Relaxed structures: Fm-3m TiN(100) on Fm-3m BaF2(111)

9 cells of TiN(100) on 5 of BaF2(111), with [001] along [10-1]; the film is strained by +2.8% and −1.1% in the plane and −0.1% along its normal. The learned potential PET-MAD placed the film on the substrate, for up to three pairs of terminations. DFT then relaxed up to 6 Å on each side of the interface, with the rest of the substrate held and the rest of the film rigid, and the same atoms of each slab alone.

The interface (30 Ba, 60 F, 54 N and 54 Ti atoms), relaxed in r2SCAN+rVV10:
198
Lattice="4.3524 0 0 -2.1762 18.8464 0 0 0 46.08" pbc="T T F"
F 0 -0.002 6.815
F 2.177 3.768 6.815
F 0.001 7.537 6.815
F 2.177 11.306 6.815
F 0 15.075 6.815
Ba 2.173 1.251 7.64
Ba -0.003 5.02 7.64
Ba 2.173 8.79 7.64
Ba -0.003 12.559 7.64
Ba 2.173 16.328 7.64
F -0.001 2.509 8.547
F 2.175 6.278 8.547
F -0.001 10.048 8.547
F 2.175 13.817 8.547
F -0.001 17.586 8.547
F 2.177 1.258 10.284
F 0.001 5.028 10.284
F 2.177 8.797 10.284
F 0.001 12.566 10.284
F 2.177 16.335 10.284
Ba -0.005 2.512 11.194
Ba 2.172 6.282 11.194
Ba -0.005 10.051 11.194
Ba 2.172 13.82 11.194
Ba -0.005 17.59 11.194
F 0 0 12.095
F 2.176 3.769 12.095
F 0 7.539 12.095
F 2.176 11.308 12.095
F 0 15.077 12.095
F 0 2.513 13.871
F 2.176 6.282 13.871
F 0 10.051 13.871
F 2.176 13.821 13.871
F 0 17.59 13.871
Ba 0 0 14.76
Ba 2.176 3.769 14.76
Ba 0 7.539 14.76
Ba 2.176 11.308 14.76
Ba 0 15.077 14.76
F 2.176 1.256 15.648
F 0 5.026 15.648
F 2.176 8.795 15.648
F 0 12.564 15.648
F 2.176 16.334 15.648
F 0 0 17.425
F 2.176 3.769 17.425
F 0 7.539 17.425
F 2.176 11.308 17.425
F 0 15.077 17.425
Ba 2.176 1.256 18.314
Ba 0 5.026 18.314
Ba 2.176 8.795 18.314
Ba 0 12.564 18.314
Ba 2.176 16.334 18.314
F 0 2.513 19.202
F 2.176 6.282 19.202
F 0 10.051 19.202
F 2.176 13.821 19.202
F 0 17.59 19.202
F 2.176 1.256 20.979
F 0 5.026 20.979
F 2.176 8.795 20.979
F 0 12.564 20.979
F 2.176 16.334 20.979
Ba 0 2.517 21.801
Ba 0 10.034 21.845
Ba 2.176 13.835 21.924
Ba 0 17.608 21.878
Ba 2.176 6.245 21.95
F 0 0.001 22.737
F 2.176 3.781 22.805
F 2.176 11.334 22.772
F 0 7.463 22.89
F 0 15.061 22.898
F 0.001 2.548 24.285
F 0 9.906 24.407
F 0 17.637 24.491
F 2.177 6.129 24.82
F 2.176 13.854 24.762
Ba 0 0.144 25.448
Ba 2.176 11.23 25.445
Ba 2.177 3.497 25.52
Ba 0 7.638 25.579
Ba 0 15.328 25.55
F 2.176 16.623 26.307
F 2.176 8.815 26.429
F 2.176 0.887 26.516
F 0 2.743 26.695
F 0 11.284 26.652
N 0 0.533 28.606
N 2.176 6.823 28.636
N 0 8.903 28.602
N 2.176 11.047 28.615
N -0.001 17.266 28.601
Ti 2.176 0.574 28.687
Ti -0.001 2.682 28.732
N 2.176 2.694 28.667
N -0.001 4.772 28.657
Ti 2.176 8.918 28.708
Ti -0.001 11.048 28.712
N -0.001 13.154 28.674
N 2.176 15.177 28.685
Ti 2.176 17.238 28.743
Ti 2.175 4.768 28.867
Ti 0 6.816 28.871
Ti 2.176 13.134 28.855
Ti 0 15.195 28.898
N 2.176 0.554 30.733
N 2.175 8.933 30.748
Ti -0.001 0.553 30.755
N 0 2.637 30.769
Ti 2.176 2.624 30.8
Ti -0.001 4.718 30.838
N 2.176 4.745 30.804
N 0 6.839 30.803
Ti 2.176 6.871 30.827
Ti -0.001 8.96 30.784
N 0 11.022 30.759
Ti 2.176 10.995 30.789
Ti 0 13.084 30.838
N 2.176 13.11 30.798
N 0 15.21 30.821
Ti 2.176 15.223 30.844
Ti -0.001 17.338 30.789
N 2.176 17.314 30.752
Ti 2.176 0.55 32.849
N 0 0.552 32.892
Ti -0.001 2.647 32.86
N 2.176 2.643 32.908
N 0 4.74 32.924
Ti 2.176 4.74 32.882
Ti 0 6.836 32.878
N 2.176 6.836 32.918
N -0.001 8.928 32.902
Ti 2.176 8.93 32.857
Ti -0.001 11.017 32.86
N 2.176 11.021 32.904
N 0 13.115 32.923
Ti 2.176 13.117 32.879
Ti 0 15.218 32.886
N 2.176 15.212 32.928
N 0 17.309 32.902
Ti 2.176 17.302 32.856
Ti -0.002 0.552 35.007
N 2.177 0.551 34.978
N 0.001 2.646 34.978
Ti 2.175 2.646 35.007
Ti -0.002 4.74 35.007
N 2.177 4.74 34.978
N 0.001 6.834 34.978
Ti 2.175 6.835 35.007
Ti -0.002 8.929 35.007
N 2.177 8.928 34.978
N 0.001 11.022 34.978
Ti 2.175 11.023 35.007
Ti -0.002 13.117 35.007
N 2.177 13.116 34.978
N 0.001 15.21 34.978
Ti 2.174 15.211 35.007
Ti -0.002 17.305 35.007
N 2.178 17.304 34.978
N 0.002 0.55 37.102
Ti 2.177 0.55 37.082
Ti 0 2.644 37.082
N 2.178 2.644 37.102
N 0.002 4.738 37.102
Ti 2.177 4.738 37.082
Ti 0 6.832 37.082
N 2.178 6.832 37.102
N 0.002 8.926 37.102
Ti 2.177 8.926 37.082
Ti 0 11.02 37.082
N 2.178 11.02 37.102
N 0.002 13.114 37.102
Ti 2.177 13.114 37.082
Ti 0.001 15.208 37.082
N 2.178 15.208 37.102
N 0.002 17.302 37.102
Ti 2.177 17.302 37.082
Ti 0.003 0.549 39.075
Ti 2.179 2.644 39.075
Ti 0.003 4.738 39.075
Ti 2.179 6.832 39.075
Ti 0.003 8.926 39.075
Ti 2.179 11.02 39.075
Ti 0.003 13.114 39.075
Ti 2.179 15.208 39.075
Ti 0.003 17.302 39.075
N 2.18 0.551 39.249
N 0.004 2.646 39.249
N 2.18 4.74 39.249
N 0.004 6.834 39.249
N 2.18 8.928 39.249
N 0.004 11.022 39.249
N 2.18 13.116 39.249
N 0.004 15.21 39.249
N 2.18 17.304 39.249

The strained slab of Fm-3m TiN(100) alone (54 N and 54 Ti atoms), relaxed in r2SCAN+rVV10:
108
Lattice="4.3524 0 0 -2.1762 18.8464 0 0 0 24" pbc="T T F"
N 0.001 0.538 6.703
N 2.177 2.631 6.703
N 0 4.726 6.703
N 2.177 6.82 6.704
N 0 8.914 6.703
N 2.177 11.008 6.703
N 0.001 13.102 6.704
N 2.176 15.196 6.704
N 0.001 17.29 6.703
Ti 2.176 0.538 6.868
Ti 0.001 2.632 6.868
Ti 2.177 4.726 6.868
Ti 0 6.82 6.868
Ti 2.177 8.914 6.868
Ti 0 11.008 6.868
Ti 2.177 13.102 6.868
Ti 0.001 15.196 6.868
Ti 2.177 17.29 6.868
N 2.177 0.538 8.835
N 0.001 2.632 8.836
N 2.177 4.726 8.836
N 0.001 6.82 8.835
N 2.177 8.914 8.835
N 0.001 11.008 8.835
N 2.177 13.102 8.836
N 0.001 15.196 8.836
N 2.177 17.29 8.835
Ti 0.001 0.538 8.879
Ti 2.177 2.632 8.879
Ti 0.001 4.726 8.879
Ti 2.177 6.82 8.879
Ti 0.001 8.914 8.879
Ti 2.177 11.008 8.879
Ti 0.001 13.102 8.879
Ti 2.177 15.197 8.879
Ti 0.001 17.29 8.879
Ti 2.178 0.538 10.928
Ti 0.001 2.632 10.928
Ti 2.177 4.726 10.928
Ti 0.001 6.82 10.928
Ti 2.177 8.914 10.928
Ti 0.001 11.008 10.928
Ti 2.177 13.102 10.928
Ti 0.001 15.196 10.928
Ti 2.177 17.29 10.928
N 0.001 0.538 10.978
N 2.177 2.632 10.978
N 0 4.726 10.978
N 2.177 6.82 10.978
N 0.001 8.914 10.978
N 2.177 11.008 10.978
N 0.001 13.102 10.978
N 2.177 15.196 10.978
N 0 17.29 10.978
N 2.179 0.538 13.041
N 0.002 2.632 13.041
N 2.179 4.726 13.041
N 0.002 6.82 13.041
N 2.179 8.914 13.041
N 0.002 11.008 13.041
N 2.179 13.102 13.041
N 0.002 15.196 13.041
N 2.179 17.29 13.041
Ti 0 0.539 13.07
Ti 2.176 2.633 13.07
Ti 0 4.727 13.07
Ti 2.176 6.821 13.07
Ti 0 8.915 13.07
Ti 2.176 11.009 13.07
Ti 0 13.103 13.07
Ti 2.176 15.197 13.07
Ti 0 17.291 13.07
Ti 2.178 0.536 15.145
Ti 0.002 2.631 15.145
Ti 2.178 4.725 15.145
Ti 0.002 6.819 15.145
Ti 2.178 8.913 15.145
Ti 0.002 11.007 15.145
Ti 2.178 13.101 15.145
Ti 0.002 15.195 15.145
Ti 2.178 17.289 15.145
N 0.003 0.536 15.165
N 2.179 2.63 15.165
N 0.003 4.724 15.165
N 2.179 6.818 15.165
N 0.003 8.912 15.165
N 2.179 11.007 15.165
N 0.003 13.101 15.165
N 2.179 15.195 15.165
N 0.003 17.289 15.165
Ti 0.004 0.536 17.137
Ti 2.18 2.63 17.137
Ti 0.004 4.724 17.137
Ti 2.18 6.818 17.137
Ti 0.004 8.912 17.137
Ti 2.18 11.006 17.137
Ti 0.004 13.1 17.137
Ti 2.18 15.194 17.137
Ti 0.004 17.288 17.137
N 2.181 0.538 17.312
N 0.005 2.632 17.312
N 2.181 4.726 17.312
N 0.005 6.82 17.312
N 2.181 8.914 17.312
N 0.005 11.008 17.312
N 2.181 13.102 17.312
N 0.005 15.196 17.312
N 2.181 17.29 17.312
